Relaxed structures from a DFT study of randomly placed Co vacancies in CoAl (Pm-3m); 2.8 per 100 lattice sites, or 6% of the Co sites

They can include metastable forms, forms that only their symmetry keeps from distorting, and reference structures, such as a clean host or a free molecule. Many lattices were held, and may come from another functional. Learned potentials proposed many of the starting structures, and made any amorphous part.

A periodic cell (106 Al and 100 Co atoms), relaxed in PBEsol with the lattice free:
206
Lattice="-0.0023 -11.2609 5.6291 2.823 -5.637 -11.2725 14.0966 2.8178 2.8138" pbc="T T T"
Co 2.828 -5.655 -11.26
Al 4.193 -7.091 -9.819
Al 9.831 -4.253 -9.824
Co 5.705 -8.466 -8.481
Co 11.327 -5.633 -8.463
Co 5.574 -5.67 -8.441
Co 2.797 -5.594 -8.442
Al 4.182 -9.787 -7.097
Al 4.23 -7.131 -7.052
Al 9.825 -6.999 -7.086
Al 7.081 -4.267 -7.091
Al 9.819 -4.264 -7.082
Al 4.238 -4.217 -7.05
Al 12.688 -4.228 -7.053
Al 4.281 -12.622 -7.003
Al 7.027 -9.853 -7.029
Al 7.046 -7.051 -7.044
Al 12.696 -7.033 -7.047
Al 15.555 -4.27 -7.007
Co 2.795 -11.224 -5.655
Co 8.489 -8.463 -5.652
Co 2.894 -5.672 -5.66
Co 5.67 -5.6 -5.661
Co 11.246 -5.626 -5.651
Co 14.108 -2.832 -5.693
Co 2.84 -14.064 -5.641
Co 5.652 -14.133 -5.638
Co 11.3 -11.266 -5.642
Co 8.487 -11.237 -5.642
Co 2.78 -8.463 -5.591
Co 11.291 -8.442 -5.648
Co 14.116 -8.435 -5.643
Co 8.441 -5.652 -5.594
Co 14.046 -5.62 -5.629
Co 2.819 -2.826 -5.638
Co 5.645 -2.79 -5.634
Co 8.446 -2.824 -5.649
Co 11.279 -2.825 -5.635
Al 4.271 -12.627 -4.275
Al 7.012 -12.626 -4.278
Al 7.039 -9.851 -4.252
Al 4.245 -9.85 -4.263
Al 4.279 -7.093 -4.284
Al 7.011 -7.091 -4.273
Al 15.535 -6.998 -4.278
Al 1.388 -4.275 -4.283
Al 4.231 -15.501 -4.229
Al 7.067 -15.529 -4.188
Al 9.863 -12.672 -4.24
Al 12.688 -12.687 -4.234
Al 9.88 -9.85 -4.231
Al 12.696 -9.853 -4.237
Al 15.514 -9.855 -4.23
Al 9.866 -7.038 -4.23
Al 12.677 -7.038 -4.238
Al 4.236 -4.241 -4.245
Al 7.043 -4.231 -4.231
Al 9.85 -4.227 -4.231
Al 12.723 -4.186 -4.196
Al 15.513 -4.23 -4.236
Al 12.735 -1.459 -4.199
Al 15.477 -1.458 -4.193
Al 9.863 -1.417 -4.233
Co 2.819 -5.648 -2.851
Co 2.826 -14.055 -2.831
Co 5.651 -14.073 -2.841
Co 11.261 -14.094 -2.827
Co 14.107 -14.091 -2.846
Co 8.446 -14.024 -2.835
Co 2.834 -11.254 -2.838
Co 11.279 -11.268 -2.826
Co 14.1 -11.272 -2.828
Co 5.638 -11.234 -2.822
Co 8.448 -11.242 -2.836
Co 5.64 -8.479 -2.798
Co 14.084 -8.463 -2.83
Co 2.824 -8.44 -2.822
Co 8.448 -8.444 -2.832
Co 11.271 -8.449 -2.819
Co 5.636 -5.677 -2.836
Co 14.087 -5.683 -2.838
Co 8.446 -5.641 -2.803
Co 11.28 -5.618 -2.822
Co 5.63 -2.871 -2.821
Co 2.829 -2.817 -2.842
Co 8.419 -2.804 -2.822
Co 11.223 -2.819 -2.824
Al 12.729 -4.185 -1.463
Al 15.467 -4.183 -1.47
Al 12.74 -1.455 -1.467
Al 4.25 -1.388 -1.451
Al 7.009 -1.375 -1.455
Al 4.232 -12.67 -1.421
Al 7.043 -12.662 -1.421
Al 9.86 -12.671 -1.413
Al 12.689 -12.685 -1.42
Al 15.515 -12.669 -1.422
Al 7.052 -9.852 -1.401
Al 9.858 -9.859 -1.413
Al 12.692 -9.863 -1.415
Al 15.512 -9.85 -1.422
Al 1.421 -9.847 -1.418
Al 4.221 -9.85 -1.404
Al 7.041 -7.051 -1.407
Al 1.417 -7.038 -1.41
Al 4.228 -7.048 -1.415
Al 9.862 -7.037 -1.413
Al 12.686 -7.037 -1.42
Al 15.493 -7.04 -1.412
Al 1.423 -4.225 -1.425
Al 4.224 -4.232 -1.421
Al 7.037 -4.228 -1.412
Al 9.852 -4.218 -1.415
Al 1.414 -1.418 -1.415
Al 9.863 -1.408 -1.41
Co 2.832 -11.259 0.01
Co 5.634 -11.252 -0.035
Co 8.443 -11.262 0.011
Co 11.283 -11.271 -0.006
Co 14.101 -11.276 -0.002
Co 5.634 -8.457 0.032
Co 8.452 -8.453 0.009
Co 2.825 -8.45 0.016
Co 11.277 -8.447 -0.007
Co 14.096 -8.445 -0.007
Co 2.818 -5.63 -0.013
Co 5.638 -5.635 -0.004
Co 8.453 -5.631 0.007
Co 11.28 -5.62 -0.011
Co 14.096 -5.614 -0.02
Co 2.822 -2.812 -0.009
Co 5.638 -2.788 -0.006
Co 8.443 -2.802 -0.002
Co 11.293 -2.815 -0.022
Co 14.102 -2.82 0.036
Co 2.84 -0.031 0.009
Co 5.635 -0.001 0.002
Co 8.425 0.001 -0.001
Co 11.287 -0.011 -0.016
Co 14.104 -0.021 -0.047
Al 1.41 -12.673 1.395
Al 4.263 -12.637 1.437
Al 7.004 -12.634 1.439
Al 9.874 -9.862 1.406
Al 12.692 -9.856 1.398
Al 1.411 -9.848 1.413
Al 15.52 -9.846 1.395
Al 1.417 -7.036 1.417
Al 4.22 -7.029 1.419
Al 7.041 -7.036 1.418
Al 9.866 -7.039 1.405
Al 12.691 -7.028 1.396
Al 1.375 -4.179 1.433
Al 4.239 -4.219 1.388
Al 7.043 -4.217 1.408
Al 9.869 -4.208 1.402
Al 12.692 -4.214 1.408
Al 9.877 -1.402 1.399
Al 12.696 -1.408 1.4
Al 9.874 1.399 1.401
Al 12.694 1.4 1.394
Al 4.263 -9.888 1.46
Al 7.002 -9.892 1.456
Al 4.26 -1.38 1.456
Al 7.016 -1.377 1.451
Co 2.769 -11.261 2.812
Co 8.503 -11.26 2.812
Co 11.308 -11.28 2.805
Co 14.108 -11.216 2.792
Co 8.447 -8.458 2.815
Co 2.827 -8.437 2.838
Co 5.625 -8.392 2.835
Co 11.279 -8.444 2.807
Co 14.102 -8.419 2.803
Co 0.013 -5.677 2.832
Co 2.805 -5.585 2.794
Co 5.626 -5.626 2.831
Co 8.464 -5.629 2.815
Co 11.278 -5.626 2.812
Co 14.099 -5.621 2.81
Co 5.651 -2.858 2.825
Co 8.456 -2.797 2.815
Co 11.288 -2.805 2.819
Co 14.103 -2.801 2.842
Co 11.313 -0.001 2.825
Co 14.105 0 2.76
Al 1.41 -9.864 4.235
Al 4.25 -9.887 4.19
Al 7.008 -9.878 4.187
Al 9.869 -9.863 4.22
Al 12.692 -9.857 4.208
Al 7.042 -7.037 4.233
Al 9.864 -7.044 4.221
Al 12.692 -7.034 4.222
Al 7.065 -4.22 4.219
Al 9.876 -4.21 4.221
Al 12.696 -4.218 4.228
Al 4.187 -6.988 4.267
Al 12.737 -1.361 4.27
Co 5.617 -8.455 5.635
Co 8.443 -8.458 5.629
Co 14.08 -8.453 5.626
Co 11.275 -8.448 5.618
Co 11.281 -5.63 5.63
Co 14.106 -5.641 5.641
Al 12.695 -7.041 7.041

A periodic cell (106 Al and 100 Co atoms), relaxed in PBEsol with the lattice free:
206
Lattice="-2.8158 5.6448 -11.2801 2.8128 -11.2857 -5.6373 -14.0531 -2.8169 -0.0038" pbc="T T T"
Al -4.171 -6.996 -15.565
Al -9.798 -7.088 -15.462
Al -7.068 -7.091 -15.454
Al -12.657 -7.05 -15.504
Al -4.187 -4.278 -15.535
Al -1.461 -4.28 -15.545
Al -7.03 -4.23 -15.497
Co -11.292 -8.436 -14.094
Co -5.623 -5.657 -14.094
Co -14.07 -5.642 -14.104
Co -11.237 -5.647 -14.095
Co -8.431 -5.593 -14.09
Co -0.049 -5.646 -14.099
Co -14.057 -2.809 -14.122
Co -11.25 -2.814 -14.098
Co -8.439 -2.794 -14.108
Co -5.618 -2.817 -14.097
Co -2.816 -2.829 -14.109
Co -2.823 -5.65 -14.03
Al -12.658 -9.865 -12.696
Al -9.779 -9.828 -12.739
Al -12.667 -7.05 -12.685
Al -9.792 -7.086 -12.725
Al -7.018 -7.123 -12.692
Al -4.221 -7.066 -12.658
Al -12.646 -4.231 -12.692
Al -9.84 -4.23 -12.682
Al -7.02 -4.231 -12.688
Al -4.225 -4.216 -12.681
Al -1.418 -4.23 -12.677
Al -15.463 -1.392 -12.688
Al -12.644 -1.401 -12.681
Al -9.849 -1.401 -12.681
Al -7.032 -1.402 -12.688
Al -4.217 -1.405 -12.682
Al -1.411 -1.406 -12.694
Al -7.039 1.416 -12.687
Al -4.219 1.415 -12.686
Al -1.457 -7.098 -12.647
Co -11.249 -8.466 -11.295
Co 0.041 -8.473 -11.288
Co -8.409 -5.662 -11.281
Co -0.029 -5.663 -11.275
Co -14.061 -5.625 -11.269
Co -11.24 -5.641 -11.279
Co -5.607 -5.612 -11.27
Co -2.838 -5.617 -11.251
Co -14.055 -2.813 -11.329
Co -8.435 -2.819 -11.324
Co -5.64 -2.801 -11.261
Co -2.806 -2.791 -11.269
Co -14.05 0.001 -11.259
Co -11.242 0.008 -11.253
Co -8.445 -0.002 -11.261
Co -5.632 -0.015 -11.277
Co -2.799 0.013 -11.267
Co -16.824 2.829 -11.278
Co -14.024 2.827 -11.263
Co -11.238 2.828 -11.321
Co -8.438 2.844 -11.284
Co -5.629 2.781 -11.301
Co -2.826 2.835 -11.274
Co -8.469 -8.461 -11.232
Co -11.243 -2.819 -11.248
Al -12.648 -9.885 -9.879
Al -9.835 -9.888 -9.876
Al -4.211 -9.862 -9.889
Al -6.972 -9.841 -9.922
Al -12.648 -7.061 -9.879
Al -9.843 -7.053 -9.87
Al -6.974 -7.1 -9.914
Al -4.218 -7.07 -9.878
Al -1.453 -7.107 -9.904
Al -9.789 -4.216 -9.85
Al -4.213 -4.214 -9.861
Al -1.41 -4.236 -9.867
Al -4.222 -1.396 -9.865
Al -15.469 1.42 -9.864
Al -7.033 1.412 -9.883
Al -4.23 1.416 -9.868
Al -4.262 4.271 -9.906
Al -12.684 -4.205 -9.847
Al -7.062 -4.197 -9.838
Al -15.429 -1.425 -9.83
Al -12.691 -1.439 -9.834
Al -9.796 -1.437 -9.833
Al -7.078 -1.437 -9.822
Al -1.365 -1.356 -9.824
Al -12.601 1.457 -9.824
Al -9.878 1.468 -9.815
Co -11.246 -11.292 -8.455
Co -8.419 -11.286 -8.467
Co -5.619 -11.273 -8.474
Co -11.242 -8.471 -8.466
Co -8.412 -8.49 -8.46
Co -0.022 -8.487 -8.463
Co -8.418 -5.704 -8.474
Co -2.812 -5.656 -8.462
Co -0.007 -5.674 -8.469
Co -11.241 -5.621 -8.466
Co -5.633 -5.643 -8.47
Co 0.004 -2.869 -8.464
Co -11.238 -2.846 -8.465
Co -5.578 -2.818 -8.461
Co -2.779 -2.8 -8.459
Co -11.239 -0.074 -8.461
Co -2.867 0.016 -8.46
Co -14.041 0.072 -8.462
Co -5.63 2.84 -8.505
Co -2.824 2.817 -8.45
Co -8.35 2.863 -8.494
Co -5.594 -8.47 -8.434
Co -2.83 -8.476 -8.425
Co -5.663 0.004 -8.449
Co -8.455 0.084 -8.448
Al -9.833 -9.883 -7.051
Al -12.646 -7.05 -7.062
Al -9.835 -7.058 -7.062
Al -7.021 -7.062 -7.053
Al -1.409 -7.06 -7.05
Al 1.398 -7.062 -7.056
Al -12.689 -4.197 -7.089
Al -9.79 -4.209 -7.094
Al -7.064 -4.201 -7.1
Al -4.21 -4.232 -7.059
Al -1.404 -4.232 -7.056
Al -7.079 -1.457 -7.103
Al -12.679 -1.432 -7.085
Al -9.794 -1.436 -7.085
Al -4.222 -1.402 -7.054
Al -1.369 -1.357 -7.094
Al -1.363 1.383 -7.099
Al -9.832 1.504 -7.061
Al -9.828 -12.696 -7.045
Al -7.021 -9.881 -7.045
Al -4.219 -9.885 -7.03
Al -1.373 -9.918 -7.005
Al 1.357 -9.917 -7.01
Al -4.215 -7.051 -7.036
Al -7.035 1.445 -7.037
Al -4.276 1.453 -7.025
Co -11.243 -8.463 -5.651
Co -11.242 -5.629 -5.658
Co -8.429 -5.637 -5.658
Co -11.239 -2.821 -5.677
Co -5.636 -2.835 -5.662
Co -2.806 -2.811 -5.652
Co -0.003 -2.799 -5.657
Co -14.03 -0.001 -5.668
Co -11.215 0.026 -5.67
Co -8.408 -0.031 -5.66
Co -5.658 -0.028 -5.654
Co -2.817 0.022 -5.681
Co -11.259 -11.298 -5.641
Co -8.429 -11.29 -5.63
Co -5.638 -11.298 -5.62
Co -2.866 -11.292 -5.628
Co -8.432 -8.465 -5.636
Co -5.62 -8.464 -5.625
Co -2.797 -8.477 -5.618
Co -0.004 -8.419 -5.636
Co -5.625 -5.637 -5.647
Co -2.808 -5.637 -5.637
Co -0.002 -5.621 -5.64
Co -14.05 -2.812 -5.601
Co -8.433 -2.841 -5.605
Al -4.222 -1.403 -4.25
Al -4.264 1.443 -4.283
Al -9.84 -9.881 -4.231
Al -7.026 -9.873 -4.223
Al -4.214 -7.05 -4.229
Al 1.405 -7.051 -4.232
Al -12.65 -7.035 -4.241
Al -9.838 -7.045 -4.241
Al -7.027 -7.046 -4.232
Al -1.404 -7.048 -4.226
Al -12.648 -4.22 -4.232
Al -9.842 -4.23 -4.239
Al -7.025 -4.231 -4.231
Al -4.216 -4.219 -4.235
Al -1.405 -4.213 -4.231
Al -12.636 -1.402 -4.242
Al -9.838 -1.404 -4.248
Al -7.027 -1.418 -4.23
Al -1.412 -1.398 -4.235
Al -1.404 1.412 -4.236
Co -2.826 0.009 -2.881
Co -11.24 -5.636 -2.821
Co -8.432 -5.64 -2.821
Co -5.621 -5.633 -2.82
Co -2.809 -5.634 -2.822
Co 0.001 -5.635 -2.82
Co -14.063 -2.814 -2.793
Co -11.239 -2.819 -2.824
Co -8.435 -2.822 -2.824
Co -5.615 -2.812 -2.822
Co -2.813 -2.803 -2.816
Co -0.004 -2.808 -2.814
Co -5.613 0.012 -2.824
Al -12.64 -4.226 -1.399
Al -9.832 -4.234 -1.4
Al -7.022 -4.229 -1.4
Al -9.833 -1.406 -1.413
Al -7.029 -1.403 -1.418
Al -4.184 -1.365 -1.377
Al -1.45 -1.363 -1.37

A periodic cell (106 Al and 100 Co atoms), relaxed in PBEsol with the lattice free:
206
Lattice="0.0003 -5.6354 11.2823 -8.4406 8.4468 5.6378 -11.2584 -8.4507 -2.8197" pbc="T T T"
Al -9.815 -6.996 -1.456
Al -12.666 -7.043 -1.417
Co -11.259 -8.448 0.001
Co -14.066 -5.635 0.004
Co -11.246 -5.634 -0.011
Co -8.444 -2.834 0.005
Co -5.642 -2.826 -0.009
Co -8.448 -5.634 0.055
Al -12.65 -7.035 1.413
Al -9.865 -7.043 1.427
Al -15.468 -4.229 1.422
Al -12.663 -4.226 1.413
Al -9.852 -4.233 1.424
Al -7.042 -4.226 1.431
Al -4.23 -4.226 1.406
Al -12.664 -1.408 1.41
Al -9.844 -1.417 1.406
Al -7.037 -1.423 1.418
Al -4.222 -1.414 1.402
Al -1.399 -1.401 1.397
Al -4.216 1.403 1.408
Co -8.447 -8.45 2.786
Co -14.06 -5.623 2.842
Co -5.629 -5.631 2.839
Co -16.888 -2.821 2.803
Co -14.062 -2.805 2.831
Co -11.258 -2.816 2.776
Co -8.457 -2.817 2.846
Co -5.614 -2.818 2.837
Co -2.811 -2.817 2.769
Co -14.096 0.01 2.809
Co -11.256 -0.015 2.834
Co -8.444 -0.011 2.829
Co -5.616 -0.018 2.826
Co -2.807 -0.014 2.813
Co -8.427 2.811 2.82
Co -5.623 2.793 2.82
Co -11.275 -8.466 2.855
Co -11.262 -5.632 2.851
Co -8.452 -5.643 2.867
Co -16.891 -0.048 2.86
Al -12.737 -9.887 4.221
Al -9.821 -9.835 4.248
Al -15.48 -4.219 4.224
Al -7.035 -4.223 4.239
Al -18.302 -1.414 4.233
Al -15.48 -1.408 4.231
Al -7.028 -1.406 4.238
Al -15.519 1.444 4.188
Al -12.671 1.409 4.225
Al -9.847 1.408 4.231
Al -7.024 1.39 4.24
Al -4.213 1.408 4.23
Al -12.671 4.223 4.219
Al -9.84 4.229 4.223
Al -7.026 4.217 4.23
Al -12.704 -7.084 4.27
Al -9.82 -7.077 4.266
Al -7.073 -7.073 4.277
Al -12.62 -4.18 4.278
Al -9.902 -4.189 4.281
Al -4.182 -4.193 4.273
Al -4.168 -1.454 4.275
Al -12.636 -1.438 4.267
Al -9.898 -1.448 4.275
Al -1.436 -1.45 4.277
Co -11.24 -11.26 5.641
Co -11.255 -8.494 5.643
Co -11.262 -5.722 5.645
Co -14.056 -5.572 5.641
Co -8.459 -5.573 5.65
Co -5.63 -5.637 5.644
Co -16.908 -2.817 5.634
Co -14.12 -2.796 5.64
Co -8.417 -2.796 5.645
Co -5.649 -2.813 5.646
Co -16.892 0.015 5.629
Co -14.068 0.001 5.636
Co -8.456 -0.008 5.642
Co -2.803 0.048 5.595
Co -11.263 0.054 5.641
Co -14.089 2.817 5.628
Co -11.258 2.837 5.638
Co -8.439 2.813 5.638
Co -5.62 2.802 5.643
Co -11.257 5.636 5.611
Co -8.431 5.639 5.624
Co -5.589 -0.018 5.657
Al -12.707 -9.839 7.022
Al -15.433 -7.077 7.005
Al -12.703 -7.08 7.026
Al -9.814 -7.08 7.018
Al -7.08 -7.078 7.006
Al -15.478 -4.22 7.049
Al -12.626 -4.187 7.014
Al -9.903 -4.186 7.009
Al -4.178 -4.188 7.006
Al -1.441 -4.182 7.014
Al -15.484 -1.408 7.049
Al -12.635 -1.446 7.013
Al -9.902 -1.447 7.011
Al -7.036 1.4 7.047
Al -9.847 4.229 7.042
Al -7.032 4.223 7.048
Al -9.783 -9.888 7.073
Al -4.228 -7.053 7.052
Al -7.032 -4.218 7.053
Al -18.294 -1.41 7.051
Al -7.034 -1.405 7.053
Al -4.128 -1.407 7.054
Al -15.477 1.407 7.057
Al -12.673 1.414 7.055
Al -9.857 1.413 7.056
Al -4.171 1.369 7.093
Co -11.241 -8.468 8.424
Co -5.667 -8.469 8.444
Co -16.877 -5.647 8.403
Co -11.259 -5.635 8.436
Co -8.45 -5.623 8.439
Co -5.636 -5.637 8.443
Co -2.835 -5.642 8.444
Co -8.456 -2.812 8.447
Co -5.594 -2.8 8.444
Co -11.267 -0.016 8.448
Co -5.612 2.802 8.438
Co -11.306 -11.265 8.451
Co -14.077 -8.445 8.513
Co -8.447 -8.406 8.504
Co -14.076 -5.646 8.454
Co -2.812 -2.867 8.511
Co -19.642 -2.823 8.473
Co -16.863 -2.821 8.471
Co -14.064 -2.82 8.458
Co -11.259 -2.819 8.511
Co -14.081 -0.006 8.471
Co -8.469 -0.008 8.452
Co -5.665 -0.002 8.457
Co -11.256 2.829 8.474
Co -8.449 2.823 8.463
Co -8.459 5.63 8.469
Al -9.818 -9.902 9.826
Al -7.085 -9.907 9.83
Al -4.18 -1.362 9.831
Al -12.664 -9.857 9.87
Al -15.512 -7.005 9.91
Al -12.65 -7.045 9.863
Al -9.858 -7.04 9.863
Al -7.038 -7.039 9.868
Al -4.232 -7.05 9.853
Al -18.262 -4.275 9.897
Al -15.499 -4.276 9.891
Al -12.669 -4.23 9.872
Al -9.847 -4.234 9.864
Al -7.033 -4.221 9.851
Al -4.229 -4.234 9.868
Al -1.403 -4.228 9.87
Al -15.5 -1.374 9.896
Al -12.671 -1.425 9.88
Al -9.848 -1.413 9.874
Al -7.031 -1.41 9.864
Al -12.661 1.394 9.869
Al -9.848 1.399 9.869
Al -7.039 1.406 9.863
Al -7.028 4.224 9.867
Al -9.883 4.263 9.918
Co -16.886 -2.821 11.221
Co -11.248 -8.462 11.257
Co -14.081 -8.44 11.299
Co -14.026 -5.634 11.282
Co -11.234 -5.637 11.284
Co -8.433 -5.638 11.281
Co -5.631 -5.64 11.278
Co -2.816 -5.638 11.271
Co -14.125 -2.826 11.297
Co -11.253 -2.832 11.302
Co -8.435 -2.825 11.279
Co -5.626 -2.817 11.27
Co -2.837 -2.81 11.286
Co -14.035 -0.012 11.286
Co -11.238 -0.029 11.282
Co -8.425 0 11.285
Co -5.611 0.013 11.277
Co -11.254 2.76 11.278
Co -8.441 2.822 11.287
Al -15.512 -7.004 12.654
Al -18.229 -4.218 12.695
Al -15.557 -4.227 12.701
Al -12.663 -4.231 12.695
Al -9.844 -4.237 12.698
Al -7.027 -4.237 12.693
Al -15.556 -1.423 12.7
Al -12.665 -1.425 12.689
Al -9.836 -1.415 12.693
Al -7.023 -1.413 12.684
Al -4.22 -1.414 12.693
Al -9.845 1.401 12.688
Al -6.991 1.445 12.719
Co -19.67 -5.627 14.082
Co -14.036 -2.822 14.094
Co -11.232 -2.824 14.105
Co -5.623 -0.05 14.101
Co -11.255 -0.013 14.092
Co -8.419 0.009 14.098
Co -8.486 2.823 14.09
Al -9.847 1.411 15.499
Al -6.99 1.456 15.457
